Relaxed structures: Fm-3m KCl(100) on Fm-3m PbSe(100)

5 cells of KCl(100) on 5 of PbSe(100), with [03-1] along [01-3]; the film is strained by −1.5% and −1.5% in the plane and +0.6% along its normal. The learned potential PET-MAD placed the film on the substrate, for up to three pairs of terminations. DFT then relaxed up to 6 Å on each side of the interface, with the rest of the substrate held and the rest of the film rigid, and the same atoms of each slab alone.

The interface (30 Cl, 30 K, 40 Pb and 40 Se atoms), relaxed in r2SCAN+rVV10:
140
Lattice="4.3452 8.6904 0 -8.6904 4.3452 0 0 0 53.76" pbc="T T F"
Se -4.348 4.338 6.636
Se -0.002 4.338 6.636
Se -4.348 8.683 6.636
Se -0.003 8.683 6.636
Se -4.348 13.028 6.636
Pb -2.178 2.171 6.657
Pb -6.523 6.516 6.657
Pb -2.178 6.516 6.657
Pb 2.167 6.516 6.657
Pb -2.178 10.861 6.657
Se -2.177 2.169 9.541
Pb -4.349 4.345 9.534
Pb -0.003 4.345 9.534
Se -6.522 6.514 9.541
Se -2.177 6.514 9.541
Se 2.168 6.514 9.541
Pb -4.349 8.69 9.534
Pb -0.003 8.69 9.534
Pb 4.342 8.69 9.534
Se -2.177 10.859 9.541
Se 0 0 12.743
Pb -2.173 2.173 12.743
Se -4.345 4.345 12.743
Se 0 4.345 12.743
Pb -6.518 6.518 12.743
Pb -2.173 6.518 12.743
Pb 2.173 6.518 12.743
Se -4.345 8.69 12.743
Se 0 8.69 12.743
Pb -2.173 10.863 12.743
Pb 0 0 15.815
Se -2.173 2.173 15.815
Pb -4.345 4.345 15.815
Pb 0 4.345 15.815
Se -6.518 6.518 15.815
Se -2.173 6.518 15.815
Se 2.173 6.518 15.815
Pb -4.345 8.69 15.815
Pb 0 8.69 15.815
Se -2.173 10.863 15.815
Se 0 0 18.888
Pb -2.173 2.173 18.888
Se -4.345 4.345 18.888
Se 0 4.345 18.888
Pb -6.518 6.518 18.888
Pb -2.173 6.518 18.888
Pb 2.173 6.518 18.888
Se -4.345 8.69 18.888
Se 0 8.69 18.888
Pb -2.173 10.863 18.888
Pb 0 0 21.96
Se -2.173 2.173 21.96
Pb -4.345 4.345 21.96
Pb 0 4.345 21.96
Se -6.518 6.518 21.96
Se -2.173 6.518 21.96
Se 2.173 6.518 21.96
Pb -4.345 8.69 21.96
Pb 0 8.69 21.96
Se -2.173 10.863 21.96
Se -4.36 4.333 25.136
Se -0.004 4.331 25.081
Pb -6.535 6.533 25.146
Se -4.34 8.677 25.143
Se 0 8.686 25.146
Pb -2.168 10.85 25.101
Se -4.347 13.012 25.133
Pb -2.157 2.183 25.152
Pb -2.153 6.492 25.16
Pb 2.147 6.491 25.156
Pb -4.429 4.387 28.02
Pb -4.263 8.663 28.024
Pb 0.053 8.774 28.04
Pb -4.362 12.955 28.005
Se -2.144 2.161 28.081
Pb 0 4.334 28.09
Se -6.524 6.529 28.081
Se -2.179 6.471 28.081
Se 2.142 6.505 28.082
Se -2.175 10.844 28.075
Cl -0.001 4.19 31.294
K -0.464 1.159 31.472
K -3.024 4.637 31.467
Cl -6.06 5.017 31.496
K 0.456 7.207 31.453
Cl -2.633 7.698 31.54
K -5.665 8.065 31.462
Cl 0.825 10.232 31.498
K -2.179 10.705 31.492
Cl -5.18 11.152 31.531
Cl -0.433 1.169 34.581
K 0.004 4.194 34.569
Cl -3.022 4.619 34.581
K -6.073 5.05 34.592
Cl 0.437 7.214 34.581
K -2.611 7.676 34.605
Cl -5.665 8.098 34.584
K 0.859 10.262 34.592
Cl -2.17 10.711 34.631
K -5.203 11.148 34.602
K -0.435 1.145 37.72
Cl 0 4.187 37.72
K -3.042 4.621 37.72
Cl -6.083 5.056 37.72
K 0.435 7.228 37.72
Cl -2.607 7.663 37.72
K -5.649 8.098 37.72
Cl 0.869 10.27 37.72
K -2.173 10.705 37.72
Cl -5.214 11.139 37.72
Cl -0.435 1.145 40.859
K 0 4.187 40.859
Cl -3.042 4.621 40.859
K -6.083 5.056 40.859
Cl 0.435 7.228 40.859
K -2.607 7.663 40.859
Cl -5.649 8.098 40.859
K 0.869 10.27 40.859
Cl -2.173 10.705 40.859
K -5.214 11.139 40.859
K -0.424 1.15 43.992
Cl 0.008 4.191 43.993
K -3.031 4.626 43.992
Cl -6.076 5.06 43.993
K 0.445 7.234 43.992
Cl -2.6 7.667 43.993
K -5.638 8.102 43.992
Cl 0.877 10.274 43.993
K -2.162 10.71 43.992
Cl -5.207 11.143 43.993
Cl -0.431 1.147 47.123
K 0.004 4.189 47.097
Cl -3.038 4.624 47.123
K -6.079 5.058 47.097
Cl 0.438 7.231 47.123
K -2.603 7.665 47.097
Cl -5.645 8.1 47.123
K 0.873 10.272 47.097
Cl -2.169 10.707 47.123
K -5.21 11.141 47.097

The strained slab of Fm-3m KCl(100) alone (30 Cl and 30 K atoms), relaxed in r2SCAN+rVV10:
60
Lattice="4.3452 8.6904 0 -8.6904 4.3452 0 0 0 28.8" pbc="T T F"
K -0.436 1.143 6.593
Cl 0 4.183 6.571
K -3.042 4.62 6.605
Cl -6.084 5.055 6.566
K 0.431 7.228 6.584
Cl -2.612 7.667 6.578
K -5.648 8.097 6.599
Cl 0.868 10.271 6.571
K -2.176 10.705 6.6
Cl -5.219 11.135 6.579
Cl -0.438 1.144 9.7
K -0.001 4.184 9.7
Cl -3.049 4.612 9.707
K -6.087 5.053 9.694
Cl 0.431 7.222 9.699
K -2.607 7.657 9.704
Cl -5.652 8.097 9.7
K 0.868 10.262 9.701
Cl -2.179 10.7 9.701
K -5.217 11.137 9.705
K -0.435 1.143 12.831
Cl -0.001 4.185 12.831
K -3.043 4.619 12.831
Cl -6.084 5.054 12.831
K 0.434 7.226 12.831
Cl -2.608 7.661 12.831
K -5.65 8.095 12.831
Cl 0.868 10.268 12.831
K -2.174 10.703 12.831
Cl -5.215 11.137 12.831
Cl -0.435 1.143 15.97
K -0.001 4.185 15.97
Cl -3.043 4.619 15.97
K -6.084 5.054 15.97
Cl 0.434 7.226 15.97
K -2.608 7.661 15.97
Cl -5.65 8.095 15.97
K 0.868 10.268 15.97
Cl -2.174 10.703 15.97
K -5.215 11.137 15.97
K -0.425 1.148 19.103
Cl 0.007 4.189 19.104
K -3.032 4.624 19.103
Cl -6.077 5.058 19.104
K 0.444 7.231 19.103
Cl -2.6 7.665 19.104
K -5.639 8.1 19.103
Cl 0.876 10.272 19.104
K -2.163 10.708 19.103
Cl -5.208 11.141 19.104
Cl -0.432 1.145 22.234
K 0.003 4.187 22.208
Cl -3.039 4.622 22.234
K -6.08 5.056 22.208
Cl 0.437 7.229 22.234
K -2.604 7.663 22.208
Cl -5.646 8.098 22.234
K 0.872 10.27 22.208
Cl -2.17 10.705 22.234
K -5.211 11.139 22.208
